Relaxed surfaces of TaCo8 (P-31m)

Miller indices refer to the conventional cell with roughly a = 4.4 Å, c = 6.2 Å. A slab's termination, or an adsorbate's site, needn't be the most stable one. Unless it was free, the lattice is the bulk crystal's, which may come from another functional.

A (0001) slab (16 Co and 2 Ta atoms, net moment 26.1 μB), relaxed in r2SCAN with the first 9 atoms held:
18
Lattice="4.4133 0 0 -2.2067 3.8221 0 0 0 25.2205" pbc="T T F"
Co 1.439 0 6.271
Co -0.719 1.246 6.271
Co 1.487 2.576 6.271
Co 2.893 0 8.181
Co 0.76 1.317 8.181
Co -1.446 2.505 8.181
Ta 0 0 10.306
Co 2.207 1.274 10.306
Co 0 2.548 10.306
Co 1.509 0 12.404
Co -0.755 1.307 12.404
Co 1.452 2.515 12.404
Co 2.965 0 14.402
Co 0.724 1.255 14.402
Co -1.482 2.567 14.402
Co 2.207 1.274 16.346
Co 0 2.548 16.346
Ta 0 0 16.64

A (0001) slab with O added as an adsorbate (48 Co, 1 O and 6 Ta atoms, net moment 78.4 μB), relaxed in r2SCAN with the first 27 atoms held:
55
Lattice="0 7.6441 0 -6.62 3.8221 0 0 0 25.2205" pbc="T T F"
Co -0.719 1.246 6.271
Co -2.926 2.576 6.271
Co -5.181 3.822 6.271
Co -0.768 3.822 6.271
Co -2.926 5.068 6.271
Co -5.133 6.398 6.271
Co -0.719 6.398 6.271
Co -2.974 7.644 6.271
Co -5.133 8.89 6.271
Co -1.446 2.505 8.181
Co -3.727 3.822 8.181
Co -5.86 5.139 8.181
Co -1.446 5.139 8.181
Co -3.653 6.327 8.181
Co -5.934 7.644 8.181
Co -1.521 7.644 8.181
Co -3.653 8.961 8.181
Co -5.86 10.149 8.181
Ta 0 0 10.306
Co -2.207 1.274 10.306
Co -4.413 2.548 10.306
Co 0 2.548 10.306
Ta -2.207 3.822 10.306
Co -4.413 5.096 10.306
Co 0 5.096 10.306
Co -2.207 6.37 10.306
Ta -4.413 7.644 10.306
Co -0.76 1.308 12.406
Co -2.955 2.527 12.415
Co -5.107 3.818 12.406
Co -0.685 3.822 12.413
Co -2.968 5.14 12.413
Co -5.17 6.333 12.405
Co -0.762 6.324 12.395
Co -2.91 7.654 12.404
Co -5.156 8.951 12.404
Co -1.474 2.579 14.423
Co -3.649 3.835 14.423
Co -5.902 5.066 14.399
Co -1.49 5.063 14.413
Co -3.694 6.42 14.415
Co -1.456 7.615 14.37
Co -5.833 7.655 14.415
Co -3.682 8.911 14.414
Co -5.917 10.19 14.37
Co -2.017 1.19 16.302
Co -4.581 2.67 16.302
Co -0.061 5.021 16.352
Co -4.408 5.195 16.363
Co -2.241 6.28 16.352
Co -6.537 6.424 16.363
Ta -0.015 7.619 16.635
Ta -2.313 3.638 16.756
Ta -4.291 7.857 16.75
O -3.3 1.928 17.574
